Relaxed structures: C2/m TaAs2(20-1) on C2/m NbAs2(10-1)

5 cells of TaAs2(20-1) on 4 of NbAs2(10-1), with [1-52] along [121]; the film is strained by +2.9% and +0.1% in the plane and −0.4% along its normal. The learned potential PET-MAD placed the film on the substrate, for up to three pairs of terminations. DFT then relaxed up to 6 Å on each side of the interface, with the rest of the substrate held and the rest of the film rigid, and the same atoms of each slab alone.

The interface (124 As, 32 Nb and 30 Ta atoms), relaxed in r2SCAN+rVV10:
186
Lattice="6.809 8.7606 0 -6.809 8.7606 0 0 0 40.32" pbc="T T F"
As -3.403 8.428 6.632
As 0.001 8.428 6.632
As 3.406 8.428 6.632
As 0.001 17.188 6.632
As 0 3.318 7.113
As -3.405 12.078 7.113
As 0 12.078 7.113
As 3.405 12.078 7.113
Nb -5.111 10.199 7.779
Nb -1.707 10.199 7.779
Nb 1.698 10.199 7.779
Nb 5.102 10.199 7.779
Nb -5.108 7.22 8.302
Nb -1.703 7.22 8.302
Nb 1.701 7.22 8.302
Nb 5.106 7.22 8.302
As -3.402 5.174 8.659
As 0.002 5.174 8.659
As 3.406 5.174 8.659
As 0.002 13.935 8.659
As -0.002 0.16 9.493
As -3.407 8.921 9.493
As -0.002 8.921 9.493
As 3.402 8.921 9.493
As -1.704 2.635 10.155
As 1.7 2.635 10.155
As -1.704 11.396 10.155
As 1.7 11.396 10.155
As -1.704 6.361 10.806
As 1.7 6.361 10.806
As -1.704 15.122 10.806
As 1.7 15.122 10.806
Nb -0.002 4.376 11.296
Nb 3.402 4.376 11.296
Nb -0.002 13.136 11.296
Nb 3.402 13.136 11.296
Nb 0 1.377 11.882
Nb -3.405 10.138 11.882
Nb 0 10.138 11.882
Nb 3.404 10.138 11.882
As -5.107 8.159 12.414
As -1.702 8.159 12.414
As 1.702 8.159 12.414
As 5.107 8.159 12.414
As -1.702 3.121 13.058
As 1.702 3.121 13.058
As -1.702 11.882 13.058
As 1.702 11.882 13.058
As -3.405 5.562 13.776
As 0 5.562 13.776
As 3.405 5.562 13.776
As 0 14.322 13.776
As 0 0.524 14.421
As -3.405 9.285 14.421
As 0 9.285 14.421
As 3.405 9.285 14.421
Nb -5.107 7.306 14.952
Nb -1.702 7.306 14.952
Nb 1.702 7.306 14.952
Nb 5.107 7.306 14.952
Nb -1.69 4.33 15.522
Nb -1.717 13.091 15.525
Nb 1.704 13.083 15.528
Nb 1.7 4.346 15.562
As 0.018 2.361 15.993
As -3.43 11.123 15.994
As -0.003 11.122 16.022
As 3.414 11.116 16.042
As -3.393 6.058 16.7
As -0.001 6.104 16.698
As 3.402 6.103 16.705
As -0.01 14.823 16.711
As -5.115 8.469 17.393
As -1.765 8.55 17.352
As 5.176 8.54 17.369
As 1.704 8.633 17.359
As -1.613 3.524 18.077
As -1.797 12.296 18.079
As 1.708 12.271 18.094
As 1.702 3.62 18.225
Nb 0.067 1.529 18.466
Nb -3.471 10.287 18.474
Nb -0.062 10.38 18.566
Nb 3.467 10.356 18.597
Nb -0.02 7.423 19.107
Nb 3.421 7.428 19.114
Nb -3.4 7.164 19.175
Nb 0.005 15.92 19.217
As -1.463 5.344 19.692
As -1.905 14.094 19.701
As 1.678 5.594 19.841
As 1.687 13.933 19.836
As -1.833 9.078 20.052
As 5.287 9.085 20.077
As -5.1 9.124 20.174
As 1.656 9.201 20.163
As 3.468 11.207 21.684
As -0.176 11.254 21.697
As -3.219 6.108 21.826
As -3.087 12.946 21.831
As -0.329 4.136 21.878
As 3.457 7.616 21.879
As -0.234 14.883 21.9
As -0.182 7.586 21.957
As -2.99 9.492 22.148
As -0.405 0.744 22.242
Ta 1.629 13.04 22.508
Ta 1.661 2.376 22.551
Ta 1.651 5.8 22.599
Ta -5.132 7.809 22.634
Ta 1.606 9.45 22.724
Ta -2.387 4.195 23.646
Ta 4.464 5.969 23.712
Ta -2.3 7.655 23.807
Ta 4.36 9.489 23.764
Ta -2.251 11.288 23.767
As -0.422 2.497 24.29
As -0.395 5.88 24.288
As -0.411 9.466 24.348
As -0.353 13.007 24.271
As -0.408 16.471 24.305
As 2.531 4.163 24.49
As -4.309 5.975 24.502
As -4.303 9.494 24.546
As 2.455 11.262 24.505
As 2.47 7.653 24.56
As -2.65 4.21 26.404
As 4.167 5.966 26.426
As 4.155 9.476 26.429
As -2.623 11.226 26.45
As -2.634 7.708 26.455
As 0.282 2.463 26.64
As 0.282 5.968 26.64
As 0.282 9.472 26.64
As 0.282 12.976 26.64
As 0.282 16.48 26.64
Ta 2.218 4.211 27.241
Ta -4.591 5.963 27.241
Ta 2.218 7.715 27.241
Ta -4.591 9.467 27.241
Ta 2.218 11.219 27.241
Ta -1.792 2.465 28.333
Ta -1.792 5.969 28.333
Ta 5.017 7.721 28.333
Ta -1.792 9.473 28.333
Ta -1.792 12.977 28.333
As 0.143 0.698 28.929
As 0.143 4.202 28.929
As 0.143 7.707 28.929
As 0.144 11.211 28.929
As 0.143 14.715 28.929
As 3.063 5.971 29.143
As -3.745 7.723 29.143
As 3.063 9.475 29.143
As -3.746 11.227 29.143
As 3.064 12.979 29.143
As -2.062 5.967 31.017
As 4.747 7.719 31.017
As -2.062 9.472 31.017
As 4.747 11.224 31.017
As -2.062 12.976 31.017
As 0.865 4.214 31.265
As 0.865 7.718 31.265
As -5.944 9.47 31.265
As 0.865 11.222 31.265
As 0.865 14.726 31.265
Ta 2.789 5.966 31.87
Ta -4.019 7.718 31.87
Ta 2.789 9.47 31.87
Ta -4.019 11.222 31.87
Ta 2.789 12.975 31.87
Ta -1.2 4.217 32.893
Ta -1.2 7.721 32.893
Ta 5.608 9.473 32.893
Ta -1.2 11.226 32.893
Ta -1.201 14.73 32.893
As 0.653 2.467 33.567
As 0.653 5.971 33.567
As 0.653 9.475 33.567
As 0.653 12.979 33.567
As 0.653 16.484 33.567
As -3.066 5.966 33.745
As 3.743 7.718 33.745
As -3.066 9.47 33.745
As 3.743 11.222 33.745
As -3.066 12.974 33.745

The strained slab of C2/m TaAs2(20-1) alone (60 As and 30 Ta atoms), relaxed in r2SCAN+rVV10:
90
Lattice="6.809 8.7606 0 -6.809 8.7606 0 0 0 25.6" pbc="T T F"
As -3.247 5.999 6.824
As 3.562 7.751 6.824
As -3.247 9.504 6.824
As 3.561 11.256 6.824
As -3.247 13.008 6.824
As -0.199 0.743 6.998
As -0.199 4.247 6.999
As -0.199 7.751 6.998
As -0.199 11.256 6.997
As -0.199 14.76 6.997
Ta 1.685 2.495 7.673
Ta 1.685 5.999 7.673
Ta -5.125 7.751 7.673
Ta 1.684 9.503 7.673
Ta 1.684 13.008 7.673
Ta -2.356 4.247 8.728
Ta 4.454 5.999 8.728
Ta -2.355 7.752 8.728
Ta 4.454 9.504 8.728
Ta -2.355 11.256 8.728
As -0.402 2.494 9.276
As -0.402 5.999 9.276
As -0.402 9.503 9.277
As -0.402 13.007 9.277
As -0.402 16.511 9.277
As 2.527 4.247 9.558
As -4.282 5.999 9.558
As 2.527 7.751 9.558
As -4.282 9.503 9.558
As 2.527 11.255 9.558
As -2.639 4.248 11.439
As 4.17 6 11.439
As -2.639 7.752 11.439
As 4.17 9.504 11.439
As -2.639 11.256 11.439
As 0.287 2.498 11.659
As 0.287 6.002 11.659
As 0.287 9.506 11.659
As 0.287 13.011 11.659
As 0.287 16.515 11.659
Ta 2.222 4.245 12.26
Ta -4.587 5.997 12.26
Ta 2.222 7.749 12.26
Ta -4.587 9.501 12.26
Ta 2.222 11.254 12.26
Ta -1.788 2.499 13.352
Ta -1.788 6.003 13.352
Ta 5.021 7.755 13.352
Ta -1.788 9.508 13.352
Ta -1.788 13.012 13.352
As 0.148 0.732 13.947
As 0.148 4.237 13.947
As 0.148 7.741 13.947
As 0.148 11.245 13.947
As 0.148 14.749 13.947
As 3.068 6.005 14.162
As -3.741 7.757 14.162
As 3.068 9.509 14.162
As -3.741 11.262 14.162
As 3.068 13.014 14.162
As -2.058 6.002 16.035
As 4.751 7.754 16.035
As -2.058 9.506 16.035
As 4.751 11.258 16.035
As -2.058 13.01 16.035
As 0.869 4.248 16.284
As 0.869 7.752 16.284
As -5.94 9.504 16.284
As 0.869 11.256 16.284
As 0.869 14.761 16.284
Ta 2.794 6 16.889
Ta -4.015 7.753 16.889
Ta 2.794 9.505 16.889
Ta -4.015 11.257 16.889
Ta 2.794 13.009 16.889
Ta -1.196 4.252 17.912
Ta -1.196 7.756 17.912
Ta 5.613 9.508 17.912
Ta -1.196 11.26 17.912
Ta -1.196 14.764 17.912
As 0.657 2.501 18.586
As 0.657 6.005 18.586
As 0.657 9.509 18.586
As 0.657 13.014 18.586
As 0.657 16.518 18.586
As -3.061 6 18.764
As 3.748 7.752 18.764
As -3.061 9.504 18.764
As 3.748 11.257 18.764
As -3.061 13.009 18.764
